Relaxed structures: Fm-3m Al(100) on Cmce KO(110)

15 cells of Al(100) on 4 of KO(110), with [01-3] along [001]; the film is strained by +2.1% and +1.8% in the plane and −1.9% along its normal. The learned potential PET-MAD placed the film on the substrate, for up to three pairs of terminations. DFT then relaxed up to 6 Å on each side of the interface, with the rest of the substrate held and the rest of the film rigid, and the same atoms of each slab alone.

The interface (Al90K64O64), relaxed in r2SCAN+rVV10:
218
Lattice="0 6.4235 0 -19.2008 0 0 0 0 44.8" pbc="T T F"
K -15.499 5.008 7.237
K -10.699 5.008 7.237
K -5.899 5.008 7.237
K -1.098 5.008 7.237
O -17.893 5.947 7.395
O -13.092 5.947 7.395
O -8.292 5.947 7.395
O -3.492 5.947 7.395
K -14.489 1.607 8.082
K -9.688 1.607 8.082
K -4.888 1.607 8.082
K -0.088 1.607 8.082
O -16.978 0.432 8.18
O -12.178 0.432 8.18
O -7.378 0.432 8.18
O -2.578 0.432 8.18
O -15.349 3.647 9.586
O -10.549 3.647 9.586
O -5.748 3.647 9.586
O -0.948 3.647 9.586
K -17.773 4.822 9.703
K -12.973 4.822 9.703
K -8.173 4.822 9.703
K -3.373 4.822 9.703
K -16.857 1.616 10.521
K -12.057 1.616 10.521
K -7.256 1.616 10.521
K -2.456 1.616 10.521
O -14.489 2.761 10.458
O -9.689 2.761 10.458
O -4.888 2.761 10.458
O -0.088 2.761 10.458
K -15.29 4.818 12.039
K -10.489 4.818 12.039
K -5.689 4.818 12.039
K -0.889 4.818 12.039
O -17.68 5.98 12.049
O -12.88 5.98 12.049
O -8.079 5.98 12.049
O -3.279 5.98 12.049
O -16.797 0.443 12.9
O -11.996 0.443 12.9
O -7.196 0.443 12.9
O -2.396 0.443 12.9
K -19.187 1.606 12.91
K -14.386 1.606 12.91
K -9.586 1.606 12.91
K -4.786 1.606 12.91
O -15.192 3.655 14.447
O -10.392 3.655 14.447
O -5.592 3.655 14.447
O -0.792 3.655 14.447
K -17.602 4.818 14.437
K -12.802 4.818 14.437
K -8.002 4.818 14.437
K -3.202 4.818 14.437
K -16.699 1.606 15.308
K -11.899 1.606 15.308
K -7.099 1.606 15.308
K -2.299 1.606 15.308
O -19.109 2.768 15.299
O -14.309 2.768 15.299
O -9.509 2.768 15.299
O -4.708 2.768 15.299
K -15.115 4.818 16.836
K -10.314 4.818 16.836
K -5.514 4.818 16.836
K -0.714 4.818 16.836
O -17.505 5.98 16.846
O -12.705 5.98 16.846
O -7.905 5.98 16.846
O -3.104 5.98 16.846
O -16.622 0.443 17.697
O -11.821 0.443 17.697
O -7.021 0.443 17.697
O -2.221 0.443 17.697
K -19.012 1.606 17.707
K -14.211 1.606 17.707
K -9.411 1.606 17.707
K -4.611 1.606 17.707
O -15.017 3.655 19.244
O -10.217 3.655 19.244
O -5.417 3.655 19.244
O -0.617 3.655 19.244
K -17.427 4.818 19.235
K -12.627 4.818 19.235
K -7.827 4.818 19.235
K -3.027 4.818 19.235
K -16.573 1.648 20.131
K -11.739 1.626 20.068
K -6.915 1.62 20.071
K -2.098 1.582 20.148
O -18.95 2.77 20.106
O -14.14 2.784 20.095
O -9.341 2.775 20.084
O -4.538 2.765 20.082
K -5.379 4.815 21.577
K -14.93 4.873 21.604
K -10.157 4.876 21.584
O -2.901 5.897 21.645
O -7.771 6.001 21.623
K -0.43 4.832 21.683
O -12.525 6.035 21.658
O -17.302 6.059 21.707
O -6.899 0.483 22.439
K -9.256 1.647 22.396
O -11.633 0.514 22.463
O -16.436 0.566 22.507
K -4.431 1.467 22.454
K -13.998 1.652 22.472
O -2.098 0.326 22.595
K -18.981 1.538 22.786
O -5.344 3.566 23.824
K -2.801 4.424 23.842
O -10.028 3.788 23.863
O -14.734 3.699 23.974
O -0.128 3.845 24.136
K -12.455 5.024 24.132
K -7.563 4.988 24.105
K -17 5.066 24.167
K -7.018 1.73 24.72
O -4.574 2.651 24.737
K -16.316 1.742 24.825
K -11.345 1.669 24.844
O -13.861 2.86 24.877
O -9.258 3.158 25.001
K -2.107 0.519 25.768
Al -0.146 3.44 25.801
O -18.939 1.708 25.992
Al -4.653 2.937 26.524
Al -9.473 3.953 26.634
Al -13.881 3.267 26.684
Al -2.253 3.641 27.436
Al -14.881 5.782 27.545
Al -11.724 4.905 27.573
Al -17.659 4.985 27.626
Al -8.534 6.335 27.625
Al -18.602 1.239 27.661
Al -7.084 3.774 27.714
Al -12.675 1.089 27.79
Al -6.017 1.116 27.835
Al -4.648 5.19 27.813
Al -16.178 2.595 27.908
Al -10.532 0.563 29.478
Al -1.544 1.897 29.468
Al -9.322 4.411 29.52
Al -0.294 5.746 29.514
Al -16.845 0.521 29.598
Al -8.024 1.886 29.556
Al -11.867 3.075 29.587
Al -18.261 3.204 29.617
Al -4.087 0.636 29.68
Al -14.392 1.822 29.728
Al -5.352 3.134 29.681
Al -13.176 5.641 29.733
Al -6.728 5.676 29.699
Al -15.673 4.436 29.759
Al -2.839 4.512 29.772
Al -18.838 1.203 31.53
Al -9.932 2.496 31.528
Al -12.437 1.183 31.606
Al -6.089 1.237 31.585
Al -16.358 2.509 31.616
Al -3.469 2.531 31.609
Al -13.722 3.739 31.617
Al -7.364 3.773 31.575
Al -0.917 3.774 31.597
Al -17.61 5.09 31.599
Al -11.159 5.073 31.564
Al -4.794 5.126 31.628
Al -8.654 6.349 31.576
Al -2.164 6.405 31.576
Al -15.032 6.384 31.661
Al -16.945 0.583 33.571
Al -10.544 0.583 33.571
Al -4.144 0.583 33.571
Al -14.384 1.868 33.571
Al -7.984 1.868 33.571
Al -1.584 1.868 33.571
Al -18.225 3.153 33.571
Al -11.824 3.153 33.571
Al -5.424 3.153 33.571
Al -15.665 4.438 33.571
Al -9.264 4.438 33.571
Al -2.864 4.438 33.571
Al -13.104 5.722 33.571
Al -6.704 5.722 33.571
Al -0.304 5.722 33.571
Al -18.866 1.227 35.553
Al -12.466 1.227 35.553
Al -6.065 1.227 35.553
Al -16.306 2.511 35.553
Al -9.906 2.511 35.553
Al -3.505 2.511 35.553
Al -13.746 3.796 35.553
Al -7.346 3.796 35.553
Al -0.945 3.796 35.553
Al -17.586 5.081 35.553
Al -11.186 5.081 35.553
Al -4.785 5.081 35.553
Al -15.026 6.366 35.553
Al -8.626 6.366 35.553
Al -2.225 6.366 35.553
Al -16.946 0.583 37.552
Al -10.546 0.583 37.552
Al -4.145 0.583 37.552
Al -14.386 1.867 37.552
Al -7.986 1.867 37.552
Al -1.585 1.867 37.552
Al -18.226 3.152 37.552
Al -11.826 3.152 37.552
Al -5.425 3.152 37.552
Al -15.666 4.437 37.552
Al -9.265 4.437 37.552
Al -2.865 4.437 37.552
Al -13.106 5.721 37.552
Al -6.705 5.721 37.552
Al -0.305 5.721 37.552

The strained slab of Fm-3m Al(100) alone (Al90), relaxed in r2SCAN+rVV10:
90
Lattice="0 6.4235 0 -19.2008 0 0 0 0 23.04" pbc="T T F"
Al -18.854 1.235 6.545
Al -12.454 1.235 6.545
Al -6.053 1.235 6.545
Al -16.294 2.52 6.545
Al -9.894 2.52 6.545
Al -3.493 2.52 6.545
Al -13.734 3.804 6.545
Al -7.333 3.804 6.545
Al -0.933 3.804 6.545
Al -17.574 5.089 6.545
Al -11.174 5.089 6.545
Al -4.773 5.089 6.545
Al -15.014 6.374 6.545
Al -8.614 6.374 6.545
Al -2.213 6.374 6.545
Al -16.934 0.593 8.545
Al -10.534 0.593 8.545
Al -4.134 0.593 8.545
Al -14.374 1.878 8.545
Al -7.974 1.878 8.545
Al -1.574 1.878 8.545
Al -18.214 3.162 8.545
Al -11.814 3.162 8.545
Al -5.414 3.162 8.545
Al -15.654 4.447 8.545
Al -9.254 4.447 8.545
Al -2.854 4.447 8.545
Al -13.094 5.732 8.545
Al -6.694 5.732 8.545
Al -0.294 5.732 8.545
Al -18.853 1.236 10.524
Al -12.453 1.236 10.524
Al -6.053 1.236 10.524
Al -16.293 2.521 10.524
Al -9.893 2.521 10.524
Al -3.492 2.521 10.524
Al -13.733 3.806 10.524
Al -7.332 3.806 10.524
Al -0.932 3.806 10.524
Al -17.573 5.09 10.524
Al -11.173 5.09 10.524
Al -4.772 5.09 10.524
Al -15.013 6.375 10.524
Al -8.613 6.375 10.524
Al -2.212 6.375 10.524
Al -16.933 0.595 12.513
Al -10.532 0.595 12.513
Al -4.132 0.595 12.513
Al -14.373 1.88 12.513
Al -7.972 1.88 12.513
Al -1.572 1.88 12.513
Al -18.213 3.164 12.513
Al -11.812 3.164 12.513
Al -5.412 3.164 12.513
Al -15.653 4.449 12.513
Al -9.252 4.449 12.513
Al -2.852 4.449 12.513
Al -13.092 5.734 12.513
Al -6.692 5.734 12.513
Al -0.292 5.734 12.513
Al -18.854 1.238 14.495
Al -12.454 1.238 14.495
Al -6.053 1.238 14.495
Al -16.294 2.523 14.495
Al -9.894 2.523 14.495
Al -3.493 2.523 14.495
Al -13.734 3.808 14.495
Al -7.334 3.808 14.495
Al -0.933 3.808 14.495
Al -17.574 5.092 14.495
Al -11.174 5.092 14.495
Al -4.774 5.092 14.495
Al -15.014 6.377 14.495
Al -8.614 6.377 14.495
Al -2.213 6.377 14.495
Al -16.934 0.594 16.494
Al -10.534 0.594 16.494
Al -4.133 0.594 16.494
Al -14.374 1.879 16.494
Al -7.974 1.879 16.494
Al -1.573 1.879 16.494
Al -18.214 3.163 16.494
Al -11.814 3.163 16.494
Al -5.414 3.163 16.494
Al -15.654 4.448 16.494
Al -9.254 4.448 16.494
Al -2.853 4.448 16.494
Al -13.094 5.733 16.494
Al -6.694 5.733 16.494
Al -0.293 5.733 16.494
